Relaxed structures: amorphous In56Ga24Zn20 oxide

A learned potential made each cell by melting and quenching, and DFT then relaxed it at 0 K.

A cell of the glass, with its volume free (Ga10In24O59Zn8), relaxed in r2SCAN+rVV10:
101
Lattice="10.7835 0 0 0 10.7835 0 0 0 10.7835" pbc="T T T"
O 7.989 9.526 0.03
In 4.541 6.567 0.319
In 0.788 6.508 0.523
Zn 8.07 6.559 0.47
O 2.753 1.17 0.56
O 5.968 0.393 0.706
O 7.948 4.582 0.668
In 1.997 3.288 0.778
O 0.135 2.402 0.978
In 6.278 9.071 1.24
In 2.403 9.749 1.238
Ga 10.385 0.639 1.275
O 5.874 3.249 1.409
O 6.423 6.858 1.45
O 9.681 6.891 1.474
In 4.482 1.742 1.578
In 7.402 1.754 1.739
O 1.808 7.82 1.847
O 1.445 4.982 1.869
O 4.256 5.357 1.946
O 4.239 9.418 2.21
O 9 0.609 2.474
O 0.915 10.588 2.547
In 6.323 4.906 2.643
O 2.9 2.614 2.757
In 2.887 6.256 3.142
Ga 9.375 6.583 3.234
O 6.981 9.192 3.188
O 5.407 1.077 3.331
O 7.784 3.136 3.33
Zn 0.737 3.989 3.42
Zn 0.818 8.718 3.41
Ga 4.555 10.292 3.81
O 7.655 6.112 3.894
O 0.049 2.291 4.034
In 8.756 10.027 3.991
O 9.877 8.169 4.055
O 10.284 5.305 4.211
Ga 1.101 0.737 4.307
Ga 9.056 2.418 4.486
O 1.93 7.539 4.498
Zn 6.324 2.277 4.59
O 5.416 4.101 4.596
O 2.221 4.833 4.624
O 4.621 6.746 4.624
O 2.798 10.609 4.578
In 3.481 3.178 4.709
In 6.543 7.792 4.691
O 7.899 1.001 5.023
O 10.635 10.436 5.189
O 5.149 9.394 5.338
Zn 8.348 5.397 5.676
In 0.803 6.076 5.742
O 7.983 9.014 5.783
O 2.091 2.083 5.869
In 3.352 8.062 5.924
O 5.098 1.418 6.034
O 8.768 3.521 5.995
Ga 5.062 5.48 6.02
In 6.737 10.599 6.433
O 6.704 6.297 6.516
In 10.048 8.763 6.466
In 3.184 0.418 6.612
O 9.623 6.545 6.64
O 4.193 4.04 6.986
O 1.147 7.853 6.973
O 4.191 6.686 7.34
O 1.213 4.966 7.498
O 3.232 9.345 7.48
Ga 8.542 2.815 7.664
In 1.265 2.918 7.719
O 7.344 1.41 7.779
In 5.275 2.476 7.855
O 1.545 0.862 8.204
O 6.372 9.565 8.215
O 9.474 9.781 8.219
In 6.377 7.297 8.447
O 10.152 2.36 8.472
In 3.166 5.221 8.537
O 4.25 0.778 8.551
In 9.89 5.969 8.594
O 8.192 4.254 8.79
Zn 1.819 8.289 8.791
Zn 10.521 0.459 8.872
Zn 4.51 9.505 8.943
O 8.273 7.161 9.386
O 2.596 3.329 9.487
O 5.492 5.468 9.529
Ga 2.734 0.721 9.585
In 7.126 0.373 9.679
O 5.963 2.552 9.721
O 0.087 7.68 9.654
Ga 9.444 8.887 9.893
O 2.662 6.592 10.039
O 2.705 9.636 9.996
O 0.044 4.912 10.097
Ga 6.671 4.152 10.16
O 5.303 8.258 10.192
In 9.527 3.404 10.527
O 10.728 10.317 10.636
O 8.52 1.605 10.734

A cell of the glass, with its volume free (Ga10In24O60Zn9), relaxed in r2SCAN+rVV10:
103
Lattice="11.0683 0 0 0 11.0683 0 0 0 11.0683" pbc="T T T"
In 2.282 7.806 0
In 8.455 9.423 0.109
Ga 10.556 2.627 0.329
O 0.731 4.037 0.532
In 7.723 3.746 0.552
O 6.157 2.349 0.684
In 10.498 5.742 0.683
O 6.62 8.202 0.673
O 9.314 7.652 0.944
O 3.31 2.75 0.994
O 6.277 5.189 1.098
O 1.382 9.593 1.095
O 9.854 10.452 1.289
O 9.14 2.289 1.544
Zn 7.566 6.659 1.463
Zn 6.163 0.666 1.578
In 2.517 0.311 1.693
O 0.94 6.878 1.736
O 3.502 7.539 1.739
In 4.793 3.96 1.817
O 0.912 1.715 1.893
In 5.011 8.879 1.9
Ga 1.727 3.492 1.961
O 8.897 5.186 1.952
In 10.834 8.658 2.137
O 4.503 10.908 2.24
Ga 9.156 0.684 2.49
O 2.938 4.731 2.603
O 7.477 11.015 2.792
Ga 2.487 6.504 2.89
O 5.243 2.776 3.486
O 6.332 8.458 3.497
O 0.421 3.596 3.569
In 9.304 4.284 3.743
O 10.357 0.546 3.907
O 2.379 0.701 3.892
Ga 0.723 1.72 3.891
Zn 4.33 1.149 4.03
O 10.121 8.516 4.05
O 8.298 2.552 4.341
O 7.156 5.049 4.265
O 4.12 6.408 4.331
Ga 6.889 10.057 4.344
O 1.515 6.797 4.484
Ga 6.573 3.322 4.601
In 6.083 6.72 4.775
O 5.501 11.048 5.063
O 10.106 5.199 5.395
In 10.273 10.131 5.407
In 10.727 7.132 5.494
Zn 0.604 4.046 5.572
Ga 2.855 6.293 5.638
O 8.175 10.593 5.552
O 0.909 2.068 5.822
O 1.175 9.588 5.974
In 2.293 0.287 6.129
O 3.84 1.752 6.159
O 6.533 8.236 6.162
In 8.443 1.69 6.279
O 6.432 2.575 6.318
O 2.196 4.795 6.516
Ga 5.337 0.76 6.79
O 9.434 8.382 6.875
Zn 4.843 8.659 6.947
O 5.909 5.593 7.03
O 3.334 7.39 7.044
O 9.918 0.351 7.142
Zn 3.068 3.182 7.109
O 4.105 10.341 7.285
O 9.631 3.086 7.354
O 0.587 6.882 7.422
Zn 1.73 8.54 7.509
O 6.944 0.541 7.847
Zn 6.084 3.796 7.802
In 7.253 7.093 7.765
In 8.419 10.082 7.766
In 0.116 1.832 8.021
O 1.739 0.531 8.132
In 4.312 6.01 8.477
O 4.234 3.909 8.587
O 1.555 3.319 8.718
Zn 8.912 4.183 8.713
O 8.74 6.108 8.696
In 1.299 5.369 8.76
O 5.386 7.719 8.772
In 10.159 7.66 8.782
O 4.535 1.279 9.111
O 7.569 8.799 9.157
O 7.189 3.347 9.337
In 3.321 10.591 9.259
O 1.756 9.068 9.382
O 9.929 9.596 9.577
In 6.48 1.429 9.773
O 2.887 6.105 9.932
O 10.574 1.397 10.048
In 3.1 2.577 10.006
O 0.291 6.634 10.105
Ga 5.901 8.892 10.127
In 0.451 10.632 10.433
O 9.503 4.091 10.582
O 2.287 0.67 10.718
O 4.212 9.325 10.766
O 6.764 10.723 10.86

A cell of the glass, with its volume free (Ga10In22O56Zn8), relaxed in r2SCAN+rVV10:
96
Lattice="10.7223 0 0 0 10.7223 0 0 0 10.7223" pbc="T T T"
O 2.085 2.986 0.122
Ga 1.861 9.447 0.074
In 9.313 0.282 0.515
O 9.332 4.706 0.744
O 1.324 5.581 0.77
O 4.961 1.954 0.893
In 3.824 3.718 0.898
O 7.062 6.462 0.87
O 8.798 8.911 0.895
O 5.13 9.465 0.887
Ga 6.799 2.176 1.015
In 0.382 3.633 1.164
Ga 5.573 7.652 1.276
Ga 4.279 0.317 1.43
O 1.44 8.809 1.751
Ga 7.932 5.176 1.858
O 4.02 6.775 1.906
O 8.166 1.329 1.952
O 0.142 0.825 2.113
O 6.702 3.813 2.18
In 1.909 6.814 2.339
Zn 9.532 7.879 2.324
Ga 1.358 10.343 2.805
O 3.086 0.173 2.856
O 5.641 0.309 3.045
O 3.795 3.627 2.981
O 6.087 7.885 3.131
O 0.378 3.743 3.228
O 8.532 6.172 3.277
In 7.564 10.718 3.48
Ga 5.548 3.859 3.626
O 0.206 7.184 3.561
Ga 4.545 6.864 3.759
O 8.739 9.014 3.783
In 10.379 1.779 3.933
O 2.827 5.983 4.111
Zn 10.132 5.397 4.329
Ga 7.515 7.594 4.336
O 5.694 5.547 4.446
In 4.39 10.151 4.361
In 2.282 3.878 4.48
O 0.745 10.363 4.533
O 8.664 1.127 4.847
O 6.043 2.617 4.831
O 3.871 8.239 4.904
In 10.388 8.597 5.192
O 0.991 2.354 5.46
O 6.62 9.049 5.487
O 9.338 4.055 5.731
O 0.984 5.086 5.729
O 8.691 7.12 5.773
O 3.601 0.525 5.911
In 7.78 2.617 6.047
Zn 1.597 0.588 6.064
In 2.437 6.597 6.136
Zn 4.745 2.064 6.159
O 3.687 3.845 6.174
Zn 5.297 5.037 6.309
Zn 5.15 8.414 6.548
O 1.171 8.106 6.558
Ga 0.257 3.709 6.811
O 9.827 9.886 6.787
O 6.502 0.913 6.932
In 7.839 10.06 6.906
O 4.475 6.659 7.028
O 6.772 4.219 7.142
In 8.473 5.586 7.116
O 1.702 0.114 7.948
Zn 3.645 0.226 7.964
O 8.576 2.338 8.028
O 1.38 2.89 8.083
O 10.239 4.824 8.247
O 2.35 5.75 8.238
In 0.42 9.146 8.234
O 4.516 9.266 8.2
O 4.431 2.046 8.309
In 3.222 3.801 8.316
In 6.537 2.058 8.717
O 7.545 8.988 8.661
In 3.82 7.127 9.012
O 7.854 5.788 9.079
O 10.126 7.548 9.094
In 0.763 6.113 9.535
In 1.273 1.443 9.619
In 8.964 3.727 9.563
O 2.055 8.032 9.661
In 5.922 9.67 9.715
O 4.344 4.808 9.911
Zn 6.215 5.352 9.985
O 5.521 7.45 10.049
In 8.299 7.592 10.038
O 0.265 10.273 10.129
O 7.098 0.676 10.276
O 6.968 3.412 10.288
O 10.16 2.209 10.515
O 2.95 0.185 10.67

A cell of the glass, with its volume free (Ga10In24O59Zn8), relaxed in r2SCAN+rVV10:
101
Lattice="10.7545 0 0 0 10.7545 0 0 0 10.7545" pbc="T T T"
O 0.652 4.471 0.169
Ga 6.41 0.927 0.35
O 10.246 1.836 0.428
Ga 1.482 1.977 0.354
In 3.841 10.082 0.36
In 5.689 6.853 0.513
O 8.054 0.005 0.613
Ga 4.331 3.988 0.574
O 2.022 0.19 0.904
O 3.774 5.766 0.951
O 1.972 7.831 1.072
Ga 8.557 8.871 1.134
O 7.021 2.498 1.426
Zn 7.812 4.339 1.399
O 10.354 9.473 1.367
O 9.313 7.011 1.583
O 4.703 8.549 1.578
O 5.152 0.5 1.738
In 8.905 1.535 2.022
Ga 0.324 4.168 1.98
O 1.521 2.724 2.12
O 6.786 5.868 2.069
O 4.635 3.493 2.366
Zn 0.298 7.505 2.372
O 9.348 3.656 2.541
Ga 3.218 7.813 2.485
O 7.524 8.911 2.739
In 1.05 10.529 2.688
O 0.907 5.676 2.863
Ga 6.023 10.049 2.943
Ga 5.967 2.19 3.097
O 7.221 0.766 3.424
O 10.1 0.649 3.52
In 8.379 6.946 3.464
O 1.917 8.76 3.487
In 5.505 5.329 3.591
In 2.951 2.875 3.703
O 3.987 6.786 3.741
O 9.983 8.363 4.003
Zn 8.793 10.016 4.088
O 2.109 0.792 4.213
O 6.687 3.64 4.242
Zn 8.618 3.783 4.384
O 5.021 9.572 4.412
O 4.646 1.836 4.528
Zn 0.489 5.171 4.726
O 1.339 3.479 4.866
O 9.315 5.555 4.889
O 6.843 6.736 4.891
O 4.068 4.523 4.971
In 0.393 1.692 5.199
In 0.862 8.418 5.323
Ga 3.4 6.201 5.402
In 3.71 0.104 5.529
O 9.325 2.603 5.643
O 1.632 6.432 5.772
O 7.921 9.939 5.785
In 6.166 8.561 5.882
In 5.433 3.275 6.057
O 10.453 0.151 6.499
O 2.287 9.36 6.542
O 4.523 7.086 6.601
In 8.362 1.188 6.721
In 8.202 6.028 6.659
O 10.353 7.743 6.835
O 2.693 1.342 6.949
O 6.35 1.662 6.911
O 4.974 9.935 7.225
O 6.672 4.718 7.337
O 7.422 7.821 7.49
In 9.106 9.207 7.451
O 4.25 3.873 7.678
In 0.663 6.24 7.835
In 1.307 0.07 7.926
O 1.027 4.214 8.015
In 3.576 8.428 8.028
O 9.42 5.494 8.24
Ga 5.91 0.488 8.307
In 2.609 2.941 8.333
In 4.877 5.709 8.301
O 7.716 10.514 8.463
O 8.794 2.267 8.606
O 2.702 6.5 8.676
O 10.365 9.992 9.045
In 7.133 3.587 9.091
Zn 6.72 8.745 9.143
O 1.102 1.754 9.234
In 10.255 3.6 9.309
O 5.123 7.537 9.339
O 2.552 9.633 9.401
O 5.979 1.931 9.602
Zn 9.243 0.69 9.816
O 0.219 7.115 9.826
O 5.538 10.245 9.96
O 5.661 4.792 10.199
Zn 9.142 6.389 10.238
O 8.529 4.495 10.412
O 3.134 2.891 10.478
In 0.788 9.043 10.472
In 1.976 6.063 10.646
O 7.641 7.836 10.583

A cell of the glass, with its volume free (Ga10In24O60Zn9), relaxed in r2SCAN+rVV10:
103
Lattice="11.139 0 0 0 11.139 0 0 0 11.139" pbc="T T T"
O 9.139 4.424 0.264
In 1.022 9.636 0.348
Ga 4.251 3.611 0.49
In 6.968 2.521 0.668
In 8.57 10.661 0.72
Zn 6.836 6.156 0.84
O 2.787 4.697 0.888
In 1.867 6.643 0.954
O 11.13 7.858 0.951
O 6.337 8.446 0.987
In 1.366 1.49 1.125
O 4.22 10.825 1.38
Ga 4.675 9.046 1.571
O 5.159 2.758 1.877
O 3.346 7.762 1.871
O 7.393 0.725 1.979
O 8.983 6.479 1.979
O 0.925 10.809 2.122
O 0.23 3.038 2.164
In 9.715 4.383 2.299
O 8.732 9.299 2.322
Ga 10.014 7.984 2.4
O 7.782 3.346 2.588
O 0.998 5.786 2.702
O 6.127 6.107 2.657
In 4.445 0.986 2.971
O 2.517 1.838 2.954
In 2.004 3.929 3.049
In 7.148 8.021 3.027
Zn 4.221 6.74 3.28
O 5.252 8.902 3.355
Ga 7.619 1.658 3.537
In 5.924 4.146 3.455
O 3.914 4.742 3.685
In 1.41 0.218 4.077
O 10.564 7.94 4.121
O 5.868 1.964 4.271
O 9.865 4.807 4.303
In 0.303 6.071 4.638
O 3.832 11.078 4.791
O 10.431 10.999 4.946
O 8.604 1.933 5.003
O 7.067 7.931 5.131
O 1.587 4.443 5.223
O 3.875 7.047 5.261
O 6.869 4.558 5.433
In 4.898 9.06 5.373
Ga 10.806 9.247 5.397
O 1.511 9.49 5.381
Zn 3.413 5.126 5.602
O 1.619 1.351 5.787
In 8.937 3.889 5.832
O 6.313 10.49 5.938
In 5.182 1.012 6.109
Ga 9.69 0.981 6.216
Zn 0.937 3.033 6.402
Zn 2.359 7.772 6.368
O 4.216 3.513 6.485
O 0.482 7.028 6.468
In 7.039 6.54 6.641
Zn 7.705 9.469 6.635
O 9.588 8.842 6.792
O 10.224 2.646 6.924
Ga 6.018 3.727 6.87
In 2.306 10.877 6.904
O 8.95 5.702 7.012
O 3.605 9.246 7.129
O 6.593 2.082 7.346
Ga 10.026 7.104 7.375
O 8.741 0.12 7.592
O 3.859 0.995 7.904
O 6.841 8.189 7.864
O 6.238 5.129 7.996
O 2.688 6.719 8.036
O 0.479 10.8 8
Ga 3.486 2.805 8.054
O 1.666 2.897 8.278
In 9.888 9.879 8.841
In 7.295 0.871 8.971
In 3.704 8.26 9.049
Zn 1.136 6.983 9.078
O 10.383 7.677 9.118
Zn 0.894 1.081 9.174
O 3.866 4.077 9.388
Ga 5.303 5.274 9.541
O 4.888 9.728 9.873
O 7.893 10.108 9.9
In 6.621 8.413 9.959
O 4.982 6.95 10.057
In 1.778 3.929 10.184
O 5.806 1.554 10.264
O 7.804 6.738 10.43
O 2.083 8.14 10.448
O 2.006 0.04 10.5
In 4.086 0.398 10.469
O 0.405 2.34 10.534
O 0.619 5.631 10.451
O 8.464 1.594 10.627
Zn 9.809 2.901 10.621
O 10.383 10.486 10.805
In 9.756 6.423 10.904
O 3.081 2.262 11.115
O 5.919 4.435 11.135

A cell of the glass, with its volume free (Ga10In22O56Zn8), relaxed in r2SCAN+rVV10:
96
Lattice="10.842 0 0 0 10.842 0 0 0 10.842" pbc="T T T"
O 7.203 1.562 0.044
In 6.23 10.604 0.079
O 4.168 0.679 0.322
Ga 9.813 7.813 0.546
O 0.672 3.435 0.636
O 2.952 5.947 0.552
O 10.192 0.662 0.703
O 5.558 3.613 0.723
O 0.554 8.768 0.718
O 3.422 8.939 1.323
Zn 4.828 5.154 1.4
O 5.599 6.976 1.37
Zn 10.199 2.416 1.603
Zn 9.69 5.305 1.707
Ga 0.182 10.256 1.811
Ga 3.472 10.735 1.845
In 6.965 2.597 1.91
In 1.952 4.568 1.899
O 6.355 9.818 1.958
O 9.018 7.224 2.126
O 8.649 3.804 2.264
O 1.726 0.294 2.351
O 0.503 5.778 2.607
In 7.203 8.03 2.55
In 3.854 7.474 2.719
O 3.75 5.411 3.034
O 7.798 1.131 3.197
O 2.539 3.011 3.192
O 10.361 9.392 3.301
O 4.149 0.405 3.492
O 10.655 2.03 3.452
O 6.082 3.417 3.743
Ga 1.585 1.577 3.79
O 6.672 6.583 3.938
In 6.169 10.766 3.885
Zn 4.112 3.748 4.026
In 0.184 7.227 4.011
O 2.232 7.945 4.013
In 7.714 4.786 4.127
O 4.807 8.771 4.102
Ga 9.119 1.662 4.377
O 7.553 9.223 4.483
O 9.563 5.572 4.729
Ga 9.329 9.65 4.825
In 3.092 9.764 4.879
O 1.845 0.492 5.289
O 8.476 2.989 5.451
In 6.017 7.883 5.502
O 9.658 0.419 5.665
Zn 0.156 4.489 5.712
Zn 2.778 6.794 5.681
O 10.077 8.208 5.702
O 6.28 0.841 5.817
O 4.195 3.422 5.92
O 1.044 6.19 5.922
In 6.219 2.907 5.955
O 1.011 2.867 6.231
O 6.973 4.937 6.252
In 8.887 6.418 6.512
O 4.454 6.802 6.565
O 2.495 8.7 6.637
O 5.164 9.443 6.924
In 0.584 0.9 6.965
O 7.213 7.465 7.075
In 2.794 3.278 7.371
In 0.58 8.318 7.438
Ga 6.237 0.027 7.481
In 8.899 2.952 7.523
O 9.823 4.753 7.489
In 5.782 5.657 7.8
Ga 3.919 8.436 7.887
O 6.954 2.787 7.997
O 0.127 10.173 8.232
O 9.695 7.362 8.259
O 7.829 10.452 8.343
O 2.248 1.575 8.633
O 5.133 0.915 8.739
O 10.211 1.897 8.699
O 4.461 4.164 8.691
O 1.631 4.297 8.834
In 7.853 8.308 8.851
In 0.018 5.667 9.039
O 1.521 7.119 8.96
O 4.185 7.058 9.213
O 3.053 9.51 9.219
Ga 3.471 0.412 9.419
Zn 3.079 5.412 9.518
O 6.871 6.305 9.502
In 9.518 0.065 9.627
In 5.784 2.752 9.689
Zn 0.932 2.655 9.767
O 5.99 8.967 9.779
Ga 5.6 7.292 10.41
In 2.317 8.068 10.626
O 8.753 9.098 10.585
O 9.991 6.078 10.804
